Relaxed structures: P4/nmm BaZrN2(001) on Fd-3m Ge(110)

4 cells of BaZrN2(001) on 3 of Ge(110), with [110] along [001]; the film is strained by +1.9% and −3.9% in the plane and +1.5% along its normal. The learned potential PET-MAD placed the film on the substrate, for up to three pairs of terminations. DFT then relaxed up to 6 Å on each side of the interface, with the rest of the substrate held and the rest of the film rigid, and the same atoms of each slab alone.

The interface (24 Ba, 66 Ge, 6 H, 48 N and 24 Zr atoms), relaxed in r2SCAN+rVV10:
168
Lattice="0 5.658 0 -12.0024 0 0 0 0 61.44" pbc="T T F"
H -11.991 1.942 6.85
H -7.991 1.942 6.85
H -3.99 1.942 6.85
H -10.001 5.136 6.846
H -6 5.136 6.846
H -1.999 5.136 6.846
Ge -11.999 2.852 8.092
Ge -7.998 2.852 8.092
Ge -3.997 2.852 8.092
Ge -9.998 4.229 8.092
Ge -5.997 4.229 8.092
Ge -1.997 4.229 8.092
Ge -9.998 0.001 10.063
Ge -5.998 0.001 10.063
Ge -1.997 0.001 10.063
Ge -11.998 1.418 10.063
Ge -7.998 1.418 10.063
Ge -3.997 1.418 10.063
Ge -12.001 2.829 12.066
Ge -8 2.829 12.066
Ge -3.999 2.829 12.066
Ge -9.999 4.246 12.065
Ge -5.999 4.246 12.065
Ge -1.998 4.246 12.065
Ge -10.002 0 14.066
Ge -6.001 0 14.066
Ge -2 0 14.066
Ge -8.002 1.415 14.066
Ge -4.001 1.415 14.066
Ge 0 1.415 14.066
Ge -8.002 2.829 16.067
Ge -4.001 2.829 16.067
Ge 0 2.829 16.067
Ge -10.002 4.244 16.067
Ge -6.001 4.244 16.067
Ge -2 4.244 16.067
Ge -10.002 0 18.067
Ge -6.001 0 18.067
Ge -2 0 18.067
Ge -8.002 1.415 18.067
Ge -4.001 1.415 18.067
Ge 0 1.415 18.067
Ge -8.002 2.829 20.067
Ge -4.001 2.829 20.067
Ge 0 2.829 20.067
Ge -10.002 4.244 20.067
Ge -6.001 4.244 20.067
Ge -2 4.244 20.067
Ge -10.002 0 22.068
Ge -6.001 0 22.068
Ge -2 0 22.068
Ge -8.002 1.415 22.068
Ge -4.001 1.415 22.068
Ge 0 1.415 22.068
Ge -11.998 2.813 24.085
Ge -8.005 2.842 24.071
Ge -4.01 2.81 24.087
Ge -2.004 4.233 24.073
Ge -10.012 4.265 24.088
Ge -5.997 4.261 24.086
Ge -2.004 0.021 26.077
Ge -8.006 1.399 26.077
Ge -4.003 1.448 26.144
Ge -0.013 1.456 26.142
Ge -10.003 5.629 26.144
Ge -6.015 5.62 26.142
Ge -7.996 3.317 27.594
Ge -1.995 3.76 27.594
Ge -11.926 2.684 28.307
Ge -4.071 2.684 28.299
Ge -10.072 4.394 28.299
Ge -5.925 4.393 28.307
Ba -10.981 0.707 31.174
Ba -4.98 0.721 31.174
Ba -1.984 3.464 31.247
Ba -7.985 3.625 31.246
N -8.171 0.742 31.776
N -2.17 0.678 31.775
N -11.173 3.547 31.782
N -5.171 3.532 31.782
Zr -8.119 0.73 33.743
Zr -2.117 0.694 33.743
Zr -11.118 3.542 33.745
Zr -5.117 3.54 33.745
N -9.625 2.132 34.548
N -6.624 2.136 34.548
N -3.622 2.117 34.527
N -0.626 2.122 34.524
N -0.623 4.946 34.548
N -9.623 4.965 34.527
N -6.627 4.96 34.523
N -3.624 4.95 34.548
Zr -11.122 0.713 35.248
Zr -5.121 0.712 35.248
Zr -2.12 3.532 35.251
Zr -8.121 3.551 35.251
N -11.123 0.711 37.258
N -5.122 0.711 37.258
N -8.123 3.54 37.258
N -2.121 3.54 37.258
Ba -8.123 0.713 37.467
Ba -2.121 0.713 37.467
Ba -11.123 3.542 37.467
Ba -5.122 3.542 37.467
Ba -11.125 0.713 40.029
Ba -5.123 0.713 40.029
Ba -8.124 3.542 40.029
Ba -2.123 3.542 40.029
N -8.124 0.71 40.237
N -2.123 0.71 40.237
N -11.125 3.539 40.237
N -5.124 3.539 40.237
Zr -8.125 0.71 42.237
Zr -2.123 0.71 42.237
Zr -11.125 3.539 42.237
Zr -5.124 3.539 42.237
N -9.624 2.125 42.99
N -6.624 2.126 42.989
N -3.623 2.125 42.99
N -0.623 2.126 42.989
N -9.625 4.955 42.989
N -6.623 4.954 42.99
N -3.624 4.955 42.989
N -0.622 4.954 42.99
Zr -11.125 0.712 43.743
Zr -5.124 0.712 43.743
Zr -8.124 3.541 43.743
Zr -2.123 3.541 43.743
N -11.123 0.711 45.742
N -5.122 0.711 45.742
N -8.123 3.54 45.742
N -2.121 3.54 45.742
Ba -8.123 0.713 45.951
Ba -2.121 0.713 45.951
Ba -11.123 3.542 45.951
Ba -5.122 3.542 45.951
Ba -11.125 0.713 48.513
Ba -5.123 0.713 48.513
Ba -8.124 3.542 48.513
Ba -2.123 3.542 48.513
N -8.124 0.71 48.722
N -2.123 0.71 48.722
N -11.125 3.539 48.722
N -5.124 3.539 48.722
Zr -8.124 0.709 50.72
Zr -2.123 0.709 50.72
Zr -11.124 3.538 50.72
Zr -5.123 3.538 50.72
N -9.623 2.121 51.457
N -6.622 2.121 51.457
N -3.622 2.121 51.457
N -0.621 2.121 51.457
N -9.623 4.95 51.457
N -3.622 4.95 51.457
N -6.622 4.95 51.457
N -0.621 4.95 51.457
Zr -11.123 0.708 52.213
Zr -5.121 0.708 52.213
Zr -8.122 3.537 52.213
Zr -2.121 3.537 52.213
N -11.124 0.701 54.196
N -5.123 0.701 54.196
N -8.123 3.53 54.196
N -2.122 3.53 54.196
Ba -8.111 0.713 54.586
Ba -2.11 0.713 54.586
Ba -11.112 3.542 54.586
Ba -5.111 3.542 54.586

The strained slab of P4/nmm BaZrN2(001) alone (24 Ba, 48 N and 24 Zr atoms), relaxed in r2SCAN+rVV10:
96
Lattice="0 5.658 0 -12.0024 0 0 0 0 38.4" pbc="T T F"
Ba -10.954 0.714 7.698
Ba -4.953 0.714 7.699
Ba -7.953 3.543 7.699
Ba -1.952 3.543 7.699
N -8.184 0.716 8
N -2.183 0.716 8
N -11.185 3.545 8
N -5.184 3.545 8
Zr -8.114 0.715 9.982
Zr -2.113 0.715 9.982
Zr -11.115 3.544 9.982
Zr -5.113 3.544 9.982
N -9.621 2.127 10.735
N -6.62 2.133 10.735
N -3.619 2.127 10.735
N -0.619 2.133 10.735
N -9.621 4.962 10.735
N -6.62 4.956 10.735
N -3.619 4.962 10.735
N -0.619 4.956 10.735
Zr -11.123 0.716 11.482
Zr -5.121 0.716 11.482
Zr -8.122 3.545 11.482
Zr -2.121 3.545 11.482
N -11.126 0.715 13.477
N -5.125 0.715 13.477
N -8.125 3.544 13.477
N -2.124 3.544 13.477
Ba -8.125 0.717 13.686
Ba -2.124 0.717 13.686
Ba -11.126 3.546 13.686
Ba -5.125 3.546 13.686
Ba -11.127 0.716 16.248
Ba -5.126 0.716 16.248
Ba -8.127 3.545 16.248
Ba -2.126 3.545 16.248
N -8.127 0.714 16.456
N -2.126 0.714 16.456
N -11.128 3.542 16.456
N -5.126 3.542 16.456
Zr -8.127 0.714 18.456
Zr -2.126 0.714 18.456
Zr -11.128 3.543 18.456
Zr -5.127 3.543 18.456
N -9.627 2.129 19.209
N -6.627 2.13 19.208
N -3.626 2.129 19.209
N -0.626 2.13 19.208
N -9.628 4.959 19.208
N -6.626 4.958 19.209
N -3.627 4.959 19.208
N -0.625 4.958 19.209
Zr -11.128 0.715 19.962
Zr -5.127 0.715 19.962
Zr -8.127 3.544 19.962
Zr -2.126 3.544 19.962
N -11.126 0.715 21.961
N -5.125 0.715 21.961
N -8.125 3.544 21.961
N -2.124 3.544 21.961
Ba -8.125 0.717 22.17
Ba -2.124 0.717 22.17
Ba -11.126 3.546 22.17
Ba -5.125 3.546 22.17
Ba -11.127 0.716 24.732
Ba -5.126 0.716 24.732
Ba -8.127 3.545 24.732
Ba -2.126 3.545 24.732
N -8.127 0.714 24.941
N -2.126 0.714 24.941
N -11.128 3.542 24.941
N -5.126 3.542 24.941
Zr -8.127 0.713 26.939
Zr -2.126 0.713 26.939
Zr -11.127 3.542 26.939
Zr -5.126 3.542 26.939
N -9.626 2.125 27.676
N -6.625 2.125 27.676
N -3.624 2.125 27.676
N -0.624 2.125 27.676
N -9.626 4.954 27.676
N -6.625 4.954 27.676
N -3.625 4.954 27.676
N -0.624 4.954 27.676
Zr -11.126 0.712 28.432
Zr -5.124 0.712 28.432
Zr -8.125 3.541 28.432
Zr -2.124 3.541 28.432
N -11.127 0.704 30.415
N -5.125 0.704 30.415
N -8.126 3.533 30.415
N -2.125 3.533 30.415
Ba -8.114 0.716 30.805
Ba -2.113 0.716 30.805
Ba -11.115 3.545 30.805
Ba -5.114 3.545 30.805
